Relaxed structures from a DFT study of these cases:
- tetrakis(ethylmethylamido)hafnium adsorbed on amorphous Si2N2O with 1.7 NH2, 3.4 OH and 3.4 NH per nm²
- the reaction O-H* + Hf(NEtMe)4 → O-Hf(NEtMe)3* + HNEtMe (Hf(NEtMe)4 = tetrakis(ethylmethylamido)hafnium) on amorphous Si2N2O with 1.7 NH2, 3.4 OH and 3.4 NH per nm²
- the reaction N-H* + Hf(NEtMe)4 → N-Hf(NEtMe)3* + HNEtMe (Hf(NEtMe)4 = tetrakis(ethylmethylamido)hafnium) on amorphous Si2N2O with 1.7 NH2, 3.4 OH and 3.4 NH per nm²

They can include metastable forms and reference structures, such as a clean host or a free molecule. Learned potentials proposed many of the starting structures, and made any amorphous part.

A slab (C12H56HfN42O18Si35), relaxed in r2SCAN+rVV10 with the first 43 atoms held:
164
Lattice="10.922 0 0 0.0679 10.7905 0 0 0 35" pbc="T T F"
H 0.708 9.594 6
H 10.115 7.177 6.79
N 0.896 10.101 6.853
H 7.608 5.787 6.981
H 4.85 7.588 7.139
H 3.106 3.447 7.18
H 0.412 4.178 7.15
H 6.426 8.573 7.28
H 3.903 5.499 7.486
H 7.761 3.693 7.649
O 9.733 1.228 7.785
H 4.053 0.94 7.923
N 7.094 8.241 7.956
Si 10.594 10.637 7.956
N 2.712 3.195 8.079
Si 4.576 6.609 8.206
Si 7.427 6.565 8.23
Si 10.137 7.73 8.165
N 9.49 9.339 8.226
N 7.232 0.273 8.261
Si 1.631 9.395 8.302
H 3.095 9.39 8.338
N 7.762 3.068 8.436
Si 1.142 3.917 8.402
H 6.286 0.528 8.525
Si 8.35 1.5 8.583
N 0.922 7.84 8.628
Si 3.59 1.934 8.909
Si 7.85 9.495 8.861
N 6.018 6.035 9.082
N 8.939 6.819 9.06
N 0.775 10.541 9.269
N 3.588 7.161 9.469
O 0.424 2.97 9.571
N 1.164 5.246 9.554
Si 1.85 6.815 9.665
O 4.874 2.335 9.835
O 2.588 1.441 10.069
Si 8.107 3.356 10.133
N 8.503 1.684 10.304
N 9.365 4.446 10.44
Si 9.002 6.091 10.548
Si 0.161 4.258 10.594
Si 1.455 0.44 10.61
N 7.655 9.66 10.609
Si 6.163 5.467 10.729
N 6.689 3.83 10.951
Si 3.829 7.168 11.185
Si 7.77 0.539 11.259
Si 5.57 2.569 11.286
O 10.327 6.608 11.314
N 2.096 7.247 11.348
O 2.44 10.028 11.272
N 7.523 6.309 11.391
O 4.795 5.887 11.496
N 0.426 1.036 11.889
N 6.272 1.116 11.973
O 4.386 8.369 12.125
Si 1.797 8.772 12.067
N 0.129 9.107 12.095
O 4.597 3.375 12.281
N 0.414 4.033 12.321
Si 7.955 9.205 12.312
N 8.793 10.723 12.541
Si 10.414 7.642 12.577
Si 10.461 10.615 12.702
Si 0.824 2.426 12.856
Si 8.003 6.405 13.036
N 8.812 7.914 12.986
N 2.449 2.244 13.29
Si 5.912 0.171 13.438
N 6.617 9.325 13.391
Si 3.681 3.376 13.582
Si 3.984 8.972 13.639
Si 10.733 5.072 13.726
N 2.314 8.658 13.714
N 4.299 10.676 13.714
N 8.973 5.152 13.774
N 0.341 6.759 13.753
O 3.195 4.824 14.102
O 10.886 2.155 14.24
N 6.85 6.439 14.281
O 10.699 10.473 14.339
Si 3.233 1.122 14.363
O 6.573 0.947 14.731
Si 6.433 8.085 14.67
N 4.367 2.405 14.845
O 6.786 3.669 14.78
Si 1.411 7.662 14.796
N 4.767 8.196 14.928
Si 7.657 5.033 14.975
N 0.622 4.544 15.139
Si 0.316 0.914 15.237
N 2.009 0.64 15.434
Si 6.015 2.351 15.357
H 4.238 7.454 15.381
Si 2.253 4.99 15.456
H 10.978 9.228 15.479
H 0.323 3.676 15.554
N 2.341 6.65 15.813
O 0.622 8.58 15.946
O 7.377 8.485 15.952
H 7.583 9.425 16.003
H 2.301 10.712 16.124
H 3.381 3.353 16.389
O 10.477 1.124 16.624
N 7.985 5.195 16.625
O 2.822 4.091 16.689
H 2.102 6.847 16.797
N 6.29 2.305 17.038
H 8.417 6.045 16.956
H 4.732 9.914 16.979
H 8.299 4.387 17.145
H 10.523 6.814 17.22
H 10.546 0.458 17.393
H 9.599 8.743 17.382
H 3.426 1.246 17.567
H 6.017 1.484 17.558
H 6.106 3.14 17.575
H 3.988 7.558 17.68
H 8.571 10.144 17.679
H 0.305 5.299 17.753
H 5.681 7.931 17.991
C 4.404 9.661 18
C 10.928 6.3 18.092
C 9.295 9.46 18.144
N 3.016 10.065 18.191
H 1.862 1.094 18.332
C 4.657 8.192 18.266
C 2.888 0.723 18.367
N 1.144 7.032 18.636
Hf 1.296 9.09 18.745
N 10.432 10.223 18.662
H 5.037 10.253 18.685
H 2.472 5.408 18.824
H 10.119 6.166 18.825
H 8.758 8.915 18.935
H 9.006 0.942 19.146
H 3.335 1.033 19.324
H 0.253 2.078 19.313
H 4.513 7.961 19.324
C 1.989 6.164 19.463
C 9.838 0.408 19.63
H 2.788 6.774 19.888
C 10.843 1.429 20.125
H 0.529 4.734 20.221
H 9.465 10.664 20.484
H 0.794 0.95 20.571
C 1.257 5.455 20.598
N 1.653 9.268 20.733
H 3.54 10.115 20.717
H 10.376 2.061 20.884
H 10.602 8.601 21.041
H 1.971 4.905 21.215
H 0.734 6.17 21.234
C 2.817 9.754 21.45
C 0.548 8.941 21.617
H 3.797 7.842 21.75
H 2.536 10.62 22.077
H 0.231 9.818 22.203
H 0.789 8.14 22.326
C 3.495 8.711 22.338
H 4.386 9.136 22.804
H 2.839 8.365 23.138

A slab (C12H56HfN42O18Si35), relaxed in r2SCAN+rVV10 with the first 43 atoms held:
164
Lattice="10.922 0 0 0.0679 10.7905 0 0 0 35" pbc="T T F"
H 0.708 9.594 6
H 10.115 7.177 6.79
N 0.896 10.101 6.853
H 7.608 5.787 6.981
H 4.85 7.588 7.139
H 3.106 3.447 7.18
H 0.412 4.178 7.15
H 6.426 8.573 7.28
H 3.903 5.499 7.486
H 7.761 3.693 7.649
O 9.733 1.228 7.785
H 4.053 0.94 7.923
N 7.094 8.241 7.956
Si 10.594 10.637 7.956
N 2.712 3.195 8.079
Si 4.576 6.609 8.206
Si 7.427 6.565 8.23
Si 10.137 7.73 8.165
N 9.49 9.339 8.226
N 7.232 0.273 8.261
Si 1.631 9.395 8.302
H 3.095 9.39 8.338
N 7.762 3.068 8.436
Si 1.142 3.917 8.402
H 6.286 0.528 8.525
Si 8.35 1.5 8.583
N 0.922 7.84 8.628
Si 3.59 1.934 8.909
Si 7.85 9.495 8.861
N 6.018 6.035 9.082
N 8.939 6.819 9.06
N 0.775 10.541 9.269
N 3.588 7.161 9.469
O 0.424 2.97 9.571
N 1.164 5.246 9.554
Si 1.85 6.815 9.665
O 4.874 2.335 9.835
O 2.588 1.441 10.069
Si 8.107 3.356 10.133
N 8.503 1.684 10.304
N 9.365 4.446 10.44
Si 9.002 6.091 10.548
Si 0.161 4.258 10.594
Si 1.457 0.442 10.607
N 7.649 9.66 10.62
Si 6.159 5.468 10.727
N 6.686 3.831 10.953
Si 3.836 7.189 11.186
Si 7.764 0.54 11.259
Si 5.566 2.568 11.291
O 10.336 6.604 11.291
N 2.104 7.258 11.346
O 2.446 10.037 11.268
N 7.519 6.313 11.379
O 4.8 5.905 11.502
N 0.435 1.044 11.886
N 6.272 1.119 11.981
O 4.393 8.398 12.125
Si 1.798 8.782 12.061
N 0.126 9.107 12.061
O 4.593 3.384 12.285
N 0.422 4.015 12.323
Si 7.954 9.217 12.341
Si 10.415 7.642 12.549
N 8.8 10.734 12.54
Si 10.468 10.615 12.674
Si 0.842 2.414 12.873
Si 7.985 6.409 13.021
N 8.816 7.909 12.975
N 2.463 2.237 13.332
Si 5.947 0.211 13.49
N 6.653 9.356 13.468
Si 3.687 3.389 13.598
Si 3.982 8.997 13.645
N 8.974 5.142 13.729
Si 10.74 5.076 13.695
N 0.358 6.743 13.699
N 2.304 8.689 13.709
N 4.33 10.701 13.772
O 3.163 4.827 14.108
O 10.924 2.137 14.278
N 6.858 6.449 14.288
O 10.747 10.463 14.295
Si 3.272 1.152 14.423
O 6.622 1.075 14.713
Si 6.426 8.109 14.743
Si 1.373 7.676 14.767
N 4.401 2.456 14.865
N 4.743 8.193 14.92
Si 7.759 5.13 15.017
Si 0.36 0.856 15.232
O 6.909 3.753 15.152
N 0.576 4.574 15.157
H 4.195 7.445 15.339
N 2.045 0.682 15.523
Si 6.021 2.397 15.47
H 0.356 3.639 15.467
Si 2.224 5.005 15.466
H 10.781 9.1 15.493
N 2.332 6.674 15.778
O 0.49 8.479 15.884
O 7.255 8.446 16.096
H 2.324 10.763 16.217
H 8.703 6.65 16.361
H 3.421 3.445 16.5
N 8.514 5.653 16.516
H 9.451 5.246 16.577
H 4.997 6.1 16.596
H 9.583 0.768 16.667
O 10.536 0.901 16.665
O 2.758 4.119 16.713
H 2.211 6.917 16.755
H 6.923 7.879 16.883
N 6.048 2.244 17.15
H 9.064 3.389 17.335
H 6.088 4.949 17.364
H 5.708 1.427 17.63
C 5.474 5.833 17.551
H 6.588 2.841 17.761
H 4.657 8.229 17.793
H 10.094 9.007 17.941
N 6.259 6.922 18.13
H 0.323 4.944 18.161
H 4.662 5.512 18.221
H 0.827 7.392 18.339
H 8.56 2.065 18.36
C 9.013 3.066 18.376
H 6.533 9.713 18.42
C 5.319 7.933 18.624
H 8.47 8.797 18.592
H 10.044 2.931 18.733
C 9.525 8.587 18.78
N 9.759 7.156 18.911
Hf 8.045 6.066 18.971
C 0.559 5.401 19.126
C 0.242 6.882 19.122
N 8.256 3.991 19.21
C 5.969 9.182 19.191
H 1.62 5.226 19.312
H 4.661 7.486 19.387
H 5.199 9.856 19.573
H 9.814 9.134 19.691
H 7.087 1.494 19.827
H 10.905 4.879 19.895
H 6.643 8.937 20.015
H 0.568 7.334 20.075
H 5.945 2.794 20.212
C 6.887 2.325 20.508
C 8.016 3.355 20.512
H 5.658 5.699 20.604
H 8.944 2.869 20.857
N 7.556 6.558 20.892
H 7.785 4.125 21.246
C 6.245 6.19 21.389
H 9.188 7.735 21.398
H 6.756 1.9 21.506
H 5.676 7.071 21.724
C 8.367 7.218 21.901
H 6.285 5.488 22.234
H 7.766 7.989 22.412
H 9.611 5.54 22.461
C 8.956 6.269 22.943
H 8.179 5.722 23.481
H 9.542 6.822 23.681

A slab (C12H56HfN42O18Si35), relaxed in r2SCAN+rVV10 with the first 43 atoms held:
164
Lattice="10.922 0 0 0.0679 10.7905 0 0 0 35" pbc="T T F"
H 0.708 9.594 6
H 10.115 7.177 6.79
N 0.896 10.101 6.853
H 7.608 5.787 6.981
H 4.85 7.588 7.139
H 3.106 3.447 7.18
H 0.412 4.178 7.15
H 6.426 8.573 7.28
H 3.903 5.499 7.486
H 7.761 3.693 7.649
O 9.733 1.228 7.785
H 4.053 0.94 7.923
N 7.094 8.241 7.956
Si 10.594 10.637 7.956
N 2.712 3.195 8.079
Si 4.576 6.609 8.206
Si 7.427 6.565 8.23
Si 10.137 7.73 8.165
N 9.49 9.339 8.226
N 7.232 0.273 8.261
Si 1.631 9.395 8.302
H 3.095 9.39 8.338
N 7.762 3.068 8.436
Si 1.142 3.917 8.402
H 6.286 0.528 8.525
Si 8.35 1.5 8.583
N 0.922 7.84 8.628
Si 3.59 1.934 8.909
Si 7.85 9.495 8.861
N 6.018 6.035 9.082
N 8.939 6.819 9.06
N 0.775 10.541 9.269
N 3.588 7.161 9.469
O 0.424 2.97 9.571
N 1.164 5.246 9.554
Si 1.85 6.815 9.665
O 4.874 2.335 9.835
O 2.588 1.441 10.069
Si 8.107 3.356 10.133
N 8.503 1.684 10.304
N 9.365 4.446 10.44
Si 9.002 6.091 10.548
Si 0.161 4.258 10.594
Si 1.462 0.435 10.608
N 7.654 9.659 10.61
Si 6.161 5.465 10.728
N 6.686 3.828 10.955
Si 3.834 7.171 11.188
Si 7.766 0.537 11.253
Si 5.566 2.564 11.291
O 10.34 6.603 11.288
N 2.104 7.252 11.348
O 2.457 10.033 11.273
N 7.518 6.316 11.386
O 4.793 5.882 11.497
N 0.438 1.037 11.887
N 6.263 1.104 11.96
O 4.391 8.363 12.146
Si 1.817 8.777 12.072
N 0.146 9.106 12.071
O 4.6 3.354 12.314
N 0.426 4.009 12.32
Si 7.958 9.215 12.321
Si 10.428 7.642 12.545
N 8.803 10.731 12.531
Si 10.469 10.609 12.678
Si 0.841 2.407 12.871
Si 7.997 6.432 13.027
N 8.831 7.921 12.962
N 2.456 2.216 13.345
Si 5.925 0.18 13.449
N 6.632 9.337 13.411
Si 3.686 3.358 13.621
Si 10.733 5.071 13.682
N 8.975 5.151 13.714
N 0.361 6.736 13.697
N 2.321 8.66 13.726
Si 4.001 8.961 13.671
N 4.314 10.674 13.768
O 3.162 4.796 14.131
O 10.911 2.132 14.268
N 6.899 6.475 14.323
O 10.732 10.454 14.305
Si 3.251 1.115 14.434
O 6.61 1.025 14.676
Si 6.479 8.142 14.746
Si 1.38 7.653 14.774
N 4.374 2.413 14.907
O 6.755 3.755 14.865
Si 7.717 5.059 14.951
N 4.79 8.194 14.962
N 0.552 4.569 15.145
Si 0.334 0.857 15.233
Si 6.038 2.375 15.38
H 4.282 7.422 15.385
N 2.017 0.659 15.533
H 0.295 3.656 15.488
Si 2.196 4.975 15.467
H 10.782 9.069 15.516
N 2.328 6.64 15.795
O 0.507 8.459 15.9
O 7.401 8.647 15.958
H 2.282 10.719 16.208
H 3.295 3.337 16.455
H 9.32 5.567 16.493
H 9.53 0.839 16.632
N 8.389 5.152 16.552
O 10.487 0.951 16.657
O 2.68 4.045 16.708
H 5.055 4.94 16.812
H 2.166 6.884 16.766
H 7.571 8.161 16.834
H 8.549 4.218 16.932
N 6.42 2.28 17.03
H 6.021 6.388 17.102
H 6.219 1.441 17.553
H 6.362 3.105 17.619
C 5.34 5.674 17.58
H 4.432 6.232 17.836
H 9.879 8.247 17.762
H 8.901 9.673 17.984
H 0.419 4.85 18.086
H 10.51 6.373 18.426
N 7.935 7.869 18.434
C 9.145 8.698 18.434
H 6.601 9.507 18.365
N 5.982 5.076 18.74
C 10.743 5.381 18.842
H 8.159 2.273 18.936
H 5.891 8.01 18.963
C 6.801 8.618 18.982
H 10.56 2.831 19.097
H 4.871 3.299 19.06
H 3.11 4.98 19.1
Hf 7.865 5.835 19.052
N 9.536 4.656 19.19
C 5.107 4.251 19.566
C 9.841 3.355 19.746
H 0.474 5.551 19.714
H 10.657 9.565 19.71
C 9.776 8.925 19.805
C 8.6 2.498 19.91
C 3.778 4.893 19.958
H 6.955 8.945 20.017
H 10.085 7.981 20.261
H 8.843 1.553 20.399
H 3.923 5.882 20.397
H 7.848 3.01 20.517
H 5.669 3.994 20.469
H 9.083 9.411 20.495
H 10.345 3.47 20.723
H 3.277 4.265 20.697
H 5.766 6.885 20.984
N 7.701 6.072 21.082
H 9.696 5.651 21.49
C 6.512 6.601 21.726
C 8.785 5.896 22.039
H 6.744 7.494 22.326
H 6.034 5.874 22.398
H 8.349 3.852 22.614
H 8.974 6.853 22.556
C 8.539 4.816 23.09
H 9.414 4.711 23.736
H 7.687 5.053 23.729

A slab (C12H56HfN42O18Si35), relaxed in r2SCAN+rVV10 with the first 43 atoms held:
164
Lattice="10.922 0 0 0.0679 10.7905 0 0 0 35" pbc="T T F"
H 0.708 9.594 6
H 10.115 7.177 6.79
N 0.896 10.101 6.853
H 7.608 5.787 6.981
H 4.85 7.588 7.139
H 3.106 3.447 7.18
H 0.412 4.178 7.15
H 6.426 8.573 7.28
H 3.903 5.499 7.486
H 7.761 3.693 7.649
O 9.733 1.228 7.785
H 4.053 0.94 7.923
N 7.094 8.241 7.956
Si 10.594 10.637 7.956
N 2.712 3.195 8.079
Si 4.576 6.609 8.206
Si 7.427 6.565 8.23
Si 10.137 7.73 8.165
N 9.49 9.339 8.226
N 7.232 0.273 8.261
Si 1.631 9.395 8.302
H 3.095 9.39 8.338
N 7.762 3.068 8.436
Si 1.142 3.917 8.402
H 6.286 0.528 8.525
Si 8.35 1.5 8.583
N 0.922 7.84 8.628
Si 3.59 1.934 8.909
Si 7.85 9.495 8.861
N 6.018 6.035 9.082
N 8.939 6.819 9.06
N 0.775 10.541 9.269
N 3.588 7.161 9.469
O 0.424 2.97 9.571
N 1.164 5.246 9.554
Si 1.85 6.815 9.665
O 4.874 2.335 9.835
O 2.588 1.441 10.069
Si 8.107 3.356 10.133
N 8.503 1.684 10.304
N 9.365 4.446 10.44
Si 9.002 6.091 10.548
Si 0.161 4.258 10.594
Si 1.456 0.442 10.61
N 7.653 9.657 10.613
Si 6.161 5.467 10.728
N 6.687 3.829 10.954
Si 3.834 7.18 11.189
Si 7.765 0.537 11.253
Si 5.568 2.564 11.289
O 10.339 6.607 11.286
N 2.102 7.259 11.346
O 2.449 10.038 11.269
N 7.522 6.312 11.383
O 4.796 5.894 11.499
N 0.43 1.039 11.895
N 6.267 1.107 11.964
O 4.386 8.378 12.142
Si 1.806 8.784 12.066
N 0.134 9.11 12.076
O 4.597 3.359 12.297
N 0.415 4.011 12.325
Si 7.958 9.213 12.327
Si 10.426 7.639 12.547
N 8.796 10.731 12.536
Si 10.46 10.612 12.684
Si 0.83 2.413 12.882
Si 7.999 6.42 13.024
N 8.828 7.917 12.97
N 2.452 2.222 13.326
N 6.639 9.342 13.432
Si 5.93 0.189 13.457
Si 3.677 3.371 13.597
Si 10.744 5.074 13.702
N 8.983 5.162 13.748
N 0.37 6.737 13.692
N 2.305 8.687 13.718
Si 3.982 8.986 13.661
N 4.318 10.692 13.754
O 3.172 4.821 14.091
O 10.902 2.132 14.288
N 6.862 6.455 14.273
O 10.705 10.466 14.321
Si 3.254 1.129 14.426
O 6.612 1.038 14.686
Si 6.439 8.099 14.708
Si 1.374 7.672 14.769
N 4.363 2.434 14.89
O 6.724 3.769 14.864
N 4.769 8.212 14.946
Si 7.705 5.061 14.966
N 0.605 4.573 15.147
Si 0.364 0.851 15.23
Si 6.018 2.387 15.377
H 4.239 7.468 15.395
N 2.03 0.676 15.518
H 0.336 3.679 15.526
Si 2.245 5.014 15.452
H 10.76 9.079 15.457
N 2.348 6.679 15.773
O 0.457 8.46 15.872
O 7.336 8.491 16.02
H 2.207 0.2 16.411
H 3.365 3.384 16.391
H 7.724 7.723 16.458
N 8.267 5.272 16.557
O 10.621 0.897 16.726
O 2.828 4.139 16.692
H 9.238 5.531 16.673
H 2.257 6.928 16.752
H 9.751 0.52 16.969
N 6.341 2.263 17.045
H 8.007 4.585 17.251
H 3.934 0.937 17.479
H 6.382 1.341 17.454
H 3.575 9.338 17.616
H 5.91 2.906 17.693
H 9.985 3.034 17.717
H 0.277 4.286 17.969
H 8.649 8.81 18.043
H 1.389 8.22 18.119
H 10.402 8.837 18.1
H 2.798 2.072 18.227
C 3.269 1.094 18.345
N 2.273 0.037 18.46
C 10.537 3.579 18.486
C 3.036 9.551 18.559
C 9.504 9.117 18.656
H 7.38 10.689 18.729
C 2.133 8.381 18.901
N 9.465 10.55 18.915
H 8.185 2.243 19.049
H 2.725 7.468 19.013
Hf 0.37 0.638 19.139
H 9.807 4.174 19.063
H 3.931 1.134 19.229
H 3.825 9.626 19.328
N 0.34 2.669 19.35
C 8.105 0.123 19.466
H 2.711 4.075 19.508
H 1.437 5.287 19.607
H 9.477 8.524 19.586
H 1.605 8.552 19.843
C 8.021 1.575 19.896
C 1.912 4.463 20.142
H 7.035 1.792 20.313
H 7.936 10.268 20.331
C 0.912 3.365 20.498
H 8.769 1.805 20.659
H 2.768 0.258 20.945
N 0.683 0.046 21.069
H 1.401 2.628 21.14
H 0.1 3.81 21.101
H 2.354 4.875 21.052
H 9.714 10.259 21.456
C 1.999 0.012 21.678
C 10.639 10.431 22.009
H 2.293 9.803 22.082
H 2.102 0.724 22.509
H 10.916 9.465 22.464
H 10.032 1.622 22.703
C 10.301 0.65 23.125
H 9.478 0.31 23.757
H 0.25 0.792 23.766

A slab (C12H56HfN42O18Si35), relaxed in r2SCAN+rVV10 with the first 43 atoms held:
164
Lattice="10.922 0 0 0.0679 10.7905 0 0 0 35" pbc="T T F"
H 0.708 9.594 6
H 10.115 7.177 6.79
N 0.896 10.101 6.853
H 7.608 5.787 6.981
H 4.85 7.588 7.139
H 3.106 3.447 7.18
H 0.412 4.178 7.15
H 6.426 8.573 7.28
H 3.903 5.499 7.486
H 7.761 3.693 7.649
O 9.733 1.228 7.785
H 4.053 0.94 7.923
N 7.094 8.241 7.956
Si 10.594 10.637 7.956
N 2.712 3.195 8.079
Si 4.576 6.609 8.206
Si 7.427 6.565 8.23
Si 10.137 7.73 8.165
N 9.49 9.339 8.226
N 7.232 0.273 8.261
Si 1.631 9.395 8.302
H 3.095 9.39 8.338
N 7.762 3.068 8.436
Si 1.142 3.917 8.402
H 6.286 0.528 8.525
Si 8.35 1.5 8.583
N 0.922 7.84 8.628
Si 3.59 1.934 8.909
Si 7.85 9.495 8.861
N 6.018 6.035 9.082
N 8.939 6.819 9.06
N 0.775 10.541 9.269
N 3.588 7.161 9.469
O 0.424 2.97 9.571
N 1.164 5.246 9.554
Si 1.85 6.815 9.665
O 4.874 2.335 9.835
O 2.588 1.441 10.069
Si 8.107 3.356 10.133
N 8.503 1.684 10.304
N 9.365 4.446 10.44
Si 9.002 6.091 10.548
Si 0.161 4.258 10.594
Si 1.454 0.443 10.608
N 7.653 9.655 10.616
Si 6.161 5.465 10.728
N 6.687 3.828 10.953
Si 3.834 7.179 11.186
Si 7.768 0.534 11.255
Si 5.571 2.562 11.289
O 10.336 6.613 11.289
N 2.102 7.26 11.346
O 2.447 10.037 11.267
N 7.522 6.309 11.386
O 4.794 5.892 11.498
N 0.428 1.04 11.888
N 6.269 1.105 11.968
O 4.395 8.38 12.132
Si 1.803 8.785 12.064
N 0.133 9.114 12.094
O 4.607 3.36 12.303
N 0.426 4.022 12.32
Si 7.958 9.211 12.333
N 8.796 10.729 12.538
Si 10.421 7.64 12.554
Si 10.462 10.622 12.7
Si 0.835 2.418 12.862
Si 7.999 6.412 13.028
N 8.823 7.912 12.979
N 2.455 2.227 13.314
N 6.641 9.336 13.445
Si 5.935 0.186 13.464
Si 3.678 3.372 13.596
Si 3.989 8.984 13.649
Si 10.746 5.068 13.707
N 8.983 5.151 13.749
N 0.365 6.738 13.701
N 2.314 8.683 13.71
N 4.319 10.69 13.754
O 3.167 4.82 14.09
O 10.903 2.17 14.253
N 6.865 6.441 14.282
O 10.705 10.499 14.333
Si 3.24 1.125 14.409
O 6.61 1.034 14.696
Si 6.433 8.083 14.717
Si 1.379 7.677 14.76
N 4.35 2.431 14.895
O 6.722 3.751 14.891
N 4.762 8.204 14.938
Si 7.708 5.042 14.97
N 0.599 4.578 15.164
Si 0.312 0.921 15.253
Si 6 2.371 15.393
H 4.227 7.463 15.386
H 10.841 9.166 15.421
N 2.006 0.666 15.491
H 0.325 3.686 15.547
Si 2.243 5.016 15.451
N 2.346 6.682 15.769
O 0.491 8.509 15.859
O 7.284 8.452 16.066
H 2.272 10.778 16.22
H 3.383 3.404 16.379
H 7.743 7.699 16.457
O 10.457 1.171 16.621
N 8.288 5.245 16.56
H 9.275 5.455 16.648
O 2.843 4.154 16.694
H 2.239 6.916 16.749
N 6.257 2.217 17.074
H 8.023 4.54 17.235
H 6.432 1.29 17.433
H 8.607 10.186 17.398
H 3.947 0.232 17.494
H 10.475 0.631 17.463
H 5.699 2.748 17.726
H 3.317 8.637 17.679
H 2.195 1.939 17.754
H 9.775 8.927 17.76
H 0.819 7.835 18.026
H 5.016 8.845 18.084
C 9.154 9.701 18.217
C 4 9.078 18.409
H 8.797 1.591 18.477
C 3.791 10.577 18.479
C 2.168 1.589 18.791
H 1.794 6.585 18.836
N 2.385 0.151 18.897
C 0.907 7.232 18.937
H 8.418 9.202 18.86
N 9.989 10.663 18.94
H 10.948 6.576 18.958
H 4.46 0.236 19.168
H 1.183 1.874 19.19
C 9.155 1.049 19.365
H 2.918 2.156 19.363
H 3.815 8.608 19.378
H 7.204 0.154 19.745
Hf 0.866 10.089 19.849
H 9.834 1.728 19.894
N 1.014 8.084 20.106
C 7.959 0.748 20.264
H 7.485 1.68 20.579
H 10.827 5.668 21.052
H 8.262 0.199 21.158
H 2.169 6.726 21.208
C 1.266 7.347 21.333
H 2.283 1.578 21.527
N 0.844 0.097 21.703
C 0.109 6.456 21.778
H 10.12 7.045 21.904
H 1.493 8.067 22.125
H 10.16 9.665 22.064
C 1.721 1.075 22.318
C 10.808 10.376 22.594
H 0.343 5.974 22.73
H 1.117 1.85 22.818
H 3.404 10.523 22.827
H 10.094 0.389 22.976
C 2.706 0.477 23.319
H 0.298 9.836 23.457
H 3.351 1.254 23.733
H 2.262 10.784 24.152

A slab (C12H56HfN42O18Si35), relaxed in r2SCAN+rVV10 with the first 43 atoms held:
164
Lattice="10.922 0 0 0.0679 10.7905 0 0 0 35" pbc="T T F"
H 0.708 9.594 6
H 10.115 7.177 6.79
N 0.896 10.101 6.853
H 7.608 5.787 6.981
H 4.85 7.588 7.139
H 3.106 3.447 7.18
H 0.412 4.178 7.15
H 6.426 8.573 7.28
H 3.903 5.499 7.486
H 7.761 3.693 7.649
O 9.733 1.228 7.785
H 4.053 0.94 7.923
N 7.094 8.241 7.956
Si 10.594 10.637 7.956
N 2.712 3.195 8.079
Si 4.576 6.609 8.206
Si 7.427 6.565 8.23
Si 10.137 7.73 8.165
N 9.49 9.339 8.226
N 7.232 0.273 8.261
Si 1.631 9.395 8.302
H 3.095 9.39 8.338
N 7.762 3.068 8.436
Si 1.142 3.917 8.402
H 6.286 0.528 8.525
Si 8.35 1.5 8.583
N 0.922 7.84 8.628
Si 3.59 1.934 8.909
Si 7.85 9.495 8.861
N 6.018 6.035 9.082
N 8.939 6.819 9.06
N 0.775 10.541 9.269
N 3.588 7.161 9.469
O 0.424 2.97 9.571
N 1.164 5.246 9.554
Si 1.85 6.815 9.665
O 4.874 2.335 9.835
O 2.588 1.441 10.069
Si 8.107 3.356 10.133
N 8.503 1.684 10.304
N 9.365 4.446 10.44
Si 9.002 6.091 10.548
Si 0.161 4.258 10.594
Si 1.458 0.439 10.608
N 7.652 9.658 10.615
Si 6.162 5.468 10.729
N 6.686 3.829 10.954
Si 3.834 7.181 11.187
Si 7.765 0.537 11.256
Si 5.567 2.565 11.291
O 10.337 6.609 11.288
N 2.103 7.258 11.347
O 2.449 10.037 11.274
N 7.522 6.311 11.387
O 4.798 5.897 11.501
N 0.432 1.041 11.883
N 6.265 1.108 11.971
O 4.387 8.387 12.131
Si 1.807 8.781 12.07
N 0.136 9.109 12.076
O 4.599 3.363 12.302
N 0.426 4.018 12.318
Si 7.958 9.214 12.33
N 8.799 10.732 12.537
Si 10.425 7.64 12.55
Si 10.466 10.615 12.68
Si 0.835 2.416 12.864
Si 8.003 6.416 13.029
N 8.827 7.916 12.974
N 2.452 2.229 13.33
N 6.639 9.343 13.437
Si 5.927 0.189 13.466
Si 3.679 3.376 13.603
N 8.987 5.15 13.737
Si 10.747 5.07 13.697
N 0.367 6.736 13.696
N 2.309 8.676 13.723
Si 3.986 8.979 13.655
N 4.312 10.688 13.775
O 3.167 4.823 14.101
O 10.892 2.152 14.253
N 6.891 6.456 14.302
O 10.726 10.475 14.309
Si 3.243 1.135 14.429
O 6.608 1.039 14.697
Si 6.447 8.096 14.719
Si 1.373 7.663 14.778
N 4.365 2.433 14.894
O 6.734 3.775 14.912
N 4.774 8.183 14.921
Si 7.736 5.056 14.982
Si 0.322 0.89 15.23
N 0.59 4.569 15.15
Si 6.017 2.387 15.397
H 4.242 7.443 15.374
N 2.003 0.707 15.53
H 0.318 3.674 15.527
Si 2.231 5.001 15.461
H 10.794 9.11 15.477
N 2.333 6.665 15.797
O 0.47 8.465 15.883
O 7.291 8.525 16.056
H 2.207 0.025 16.253
H 3.357 3.355 16.376
H 7.831 7.826 16.441
N 8.369 5.254 16.545
H 9.354 5.474 16.621
H 9.531 0.918 16.653
O 10.491 0.983 16.659
O 2.802 4.095 16.682
H 2.163 6.897 16.775
H 2.957 9.162 16.831
H 5.014 10.478 16.987
N 6.343 2.243 17.065
H 8.089 4.622 17.281
H 6.209 1.339 17.492
H 4.279 8.27 17.529
H 5.912 6.532 17.592
H 6.009 2.964 17.689
H 4.321 5.749 17.69
C 3.581 9.084 17.737
H 0.266 5.543 17.888
C 4.405 10.359 17.889
H 3.722 0.463 18.015
C 5.265 5.904 18.223
H 0.99 9.708 18.241
H 5.752 4.914 18.293
H 0.413 7.149 18.615
H 5.076 10.279 18.749
H 1.414 3.704 18.81
C 0.436 6.079 18.837
H 7.75 6.95 18.886
N 2.753 8.717 18.867
C 1.658 9.636 19.112
H 3.795 3.859 19.444
N 1.696 5.683 19.44
H 2.001 10.652 19.354
H 10.502 5.849 19.493
N 5.038 6.458 19.54
C 1.692 4.257 19.719
H 7.008 8.353 19.661
C 7.36 7.333 19.832
Hf 3.131 7.05 19.971
H 1.057 9.294 19.961
C 3.03 3.738 20.213
C 6.229 6.456 20.366
H 2.956 2.677 20.46
H 0.911 4.032 20.468
H 6.604 5.422 20.476
H 8.19 7.366 20.541
H 3.367 4.262 21.115
H 3.653 9.972 21.178
H 5.094 8.957 21.284
H 5.952 6.788 21.372
C 4.318 9.456 21.872
N 2.927 7.404 21.976
H 1.651 5.756 22.269
H 4.811 10.205 22.494
C 3.552 8.47 22.738
C 2.137 6.548 22.843
H 2.785 9.017 23.309
H 1.348 7.115 23.359
H 4.232 8.038 23.491
H 2.756 6.074 23.62
